Relaxed surfaces of Ni2Cu (P-3m1)

Miller indices refer to the conventional cell with roughly a = 2.5 Å, c = 6.2 Å. A slab's termination, or an adsorbate's site, needn't be the most stable one. Unless it was free, the lattice is the bulk crystal's, which may come from another functional.

A (0001) slab (2 Cu and 4 Ni atoms, net moment 2.4 μB), relaxed in RPBE with the first 2 atoms held:
6
Lattice="2.5314 0 0 -1.2657 2.1922 0 0 0 24.5146" pbc="T T F"
Cu 0 0 11.204
Ni 0 1.461 13.311
Ni 0 1.461 7.09
Ni 1.266 0.731 9.089
Ni 1.266 0.731 15.335
Cu 0 0 17.429

A (0001) slab with C added as an adsorbate (1 C, 8 Cu and 16 Ni atoms, net moment 7.8 μB), relaxed in RPBE with the first 16 atoms held:
25
Lattice="5.0627 0 0 -2.5314 4.3844 0 0 0 24.5146" pbc="T T F"
Cu 0 0 5.835
Cu 2.531 0 5.835
Cu -1.266 2.192 5.835
Cu 1.266 2.192 5.835
Ni 1.266 0.731 7.93
Ni 3.797 0.731 7.93
Ni 0 2.923 7.93
Ni 2.531 2.923 7.93
Ni 0 1.461 9.954
Ni 2.531 1.461 9.954
Ni -1.266 3.654 9.954
Ni 1.266 3.654 9.954
Cu 0 0 12.061
Cu 2.531 0 12.061
Cu -1.266 2.192 12.061
Cu 1.266 2.192 12.061
Ni 1.266 0.731 14.142
Ni 3.797 0.732 14.181
Ni -0.001 2.923 14.181
Ni 2.532 2.923 14.181
Ni 1.266 3.654 16.155
Ni -0.031 1.479 16.251
Ni 2.562 1.479 16.251
Ni -1.266 3.618 16.251
C 1.266 0.731 17.188

A (0001) slab with C added as an adsorbate (1 C, 8 Cu and 16 Ni atoms, net moment 7.8 μB), relaxed in RPBE with the first 16 atoms held:
25
Lattice="5.0627 0 0 -2.5314 4.3844 0 0 0 24.5146" pbc="T T F"
Cu 0 0 5.835
Cu 2.531 0 5.835
Cu -1.266 2.192 5.835
Cu 1.266 2.192 5.835
Ni 1.266 0.731 7.93
Ni 3.797 0.731 7.93
Ni 0 2.923 7.93
Ni 2.531 2.923 7.93
Ni 0 1.461 9.954
Ni 2.531 1.461 9.954
Ni -1.266 3.654 9.954
Ni 1.266 3.654 9.954
Cu 0 0 12.061
Cu 2.531 0 12.061
Cu -1.266 2.192 12.061
Cu 1.266 2.192 12.061
Ni 1.264 0.73 14.163
Ni 3.799 0.73 14.163
Ni 0 2.923 14.182
Ni 2.531 2.925 14.163
Ni 2.531 1.461 16.142
Ni 0 1.49 16.269
Ni -1.241 3.64 16.269
Ni 1.241 3.64 16.269
C 0 0 17.224

A (0001) slab with CH3 added as an adsorbate (1 C, 8 Cu, 3 H and 16 Ni atoms, net moment 9.6 μB), relaxed in RPBE with the first 16 atoms held:
28
Lattice="5.0627 0 0 -2.5314 4.3844 0 0 0 24.5146" pbc="T T F"
Cu 0 0 5.835
Cu 2.531 0 5.835
Cu -1.266 2.192 5.835
Cu 1.266 2.192 5.835
Ni 1.266 0.731 7.93
Ni 3.797 0.731 7.93
Ni 0 2.923 7.93
Ni 2.531 2.923 7.93
Ni 0 1.461 9.954
Ni 2.531 1.461 9.954
Ni -1.266 3.654 9.954
Ni 1.266 3.654 9.954
Cu 0 0 12.061
Cu 2.531 0 12.061
Cu -1.266 2.192 12.061
Cu 1.266 2.192 12.061
Ni 1.258 0.727 14.161
Ni 3.804 0.727 14.161
Ni 0 2.923 14.233
Ni 2.531 2.932 14.161
Ni 2.531 1.462 16.093
Ni 0 1.453 16.232
Ni -1.273 3.658 16.232
Ni 1.273 3.658 16.232
C 0 0 17.816
H 0 1.028 18.247
H -1.641 3.871 18.247
H 1.641 3.871 18.247

A (0001) slab with CH3 added as an adsorbate (1 C, 8 Cu, 3 H and 16 Ni atoms, net moment 9.7 μB), relaxed in RPBE with the first 16 atoms held:
28
Lattice="5.0627 0 0 -2.5314 4.3844 0 0 0 24.5146" pbc="T T F"
Cu 0 0 5.835
Cu 2.531 0 5.835
Cu -1.266 2.192 5.835
Cu 1.266 2.192 5.835
Ni 1.266 0.731 7.93
Ni 3.797 0.731 7.93
Ni 0 2.923 7.93
Ni 2.531 2.923 7.93
Ni 0 1.461 9.954
Ni 2.531 1.461 9.954
Ni -1.266 3.654 9.954
Ni 1.266 3.654 9.954
Cu 0 0 12.061
Cu 2.531 0 12.061
Cu -1.266 2.192 12.061
Cu 1.266 2.192 12.061
Ni 1.266 0.731 14.166
Ni 3.797 0.747 14.18
Ni -0.014 2.915 14.18
Ni 2.546 2.915 14.18
Ni 1.266 3.654 16.103
Ni 0.016 1.452 16.232
Ni 2.516 1.452 16.232
Ni -1.266 3.672 16.232
C 1.266 0.731 17.839
H 0.375 1.245 18.267
H 2.157 1.245 18.267
H -1.266 4.086 18.267

A (0001) slab with CH3 added as an adsorbate (1 C, 8 Cu, 3 H and 16 Ni atoms, net moment 9.8 μB), relaxed in RPBE with the first 16 atoms held:
28
Lattice="5.0627 0 0 -2.5314 4.3844 0 0 0 24.5146" pbc="T T F"
Cu 0 0 5.835
Cu 2.531 0 5.835
Cu -1.266 2.192 5.835
Cu 1.266 2.192 5.835
Ni 1.266 0.731 7.93
Ni 3.797 0.731 7.93
Ni 0 2.923 7.93
Ni 2.531 2.923 7.93
Ni 0 1.461 9.954
Ni 2.531 1.461 9.954
Ni -1.266 3.654 9.954
Ni 1.266 3.654 9.954
Cu 0 0 12.061
Cu 2.531 0 12.061
Cu -1.266 2.192 12.061
Cu 1.266 2.192 12.061
Ni 1.252 0.739 14.19
Ni 3.811 0.739 14.19
Ni 0 2.907 14.19
Ni 2.531 2.923 14.15
Ni 2.531 1.46 16.145
Ni -1.264 3.655 16.145
Ni 1.264 3.655 16.145
Ni 0 1.461 16.388
C 0 1.461 18.36
H 0 0.426 18.728
H -0.897 1.979 18.728
H 0.897 1.979 18.728
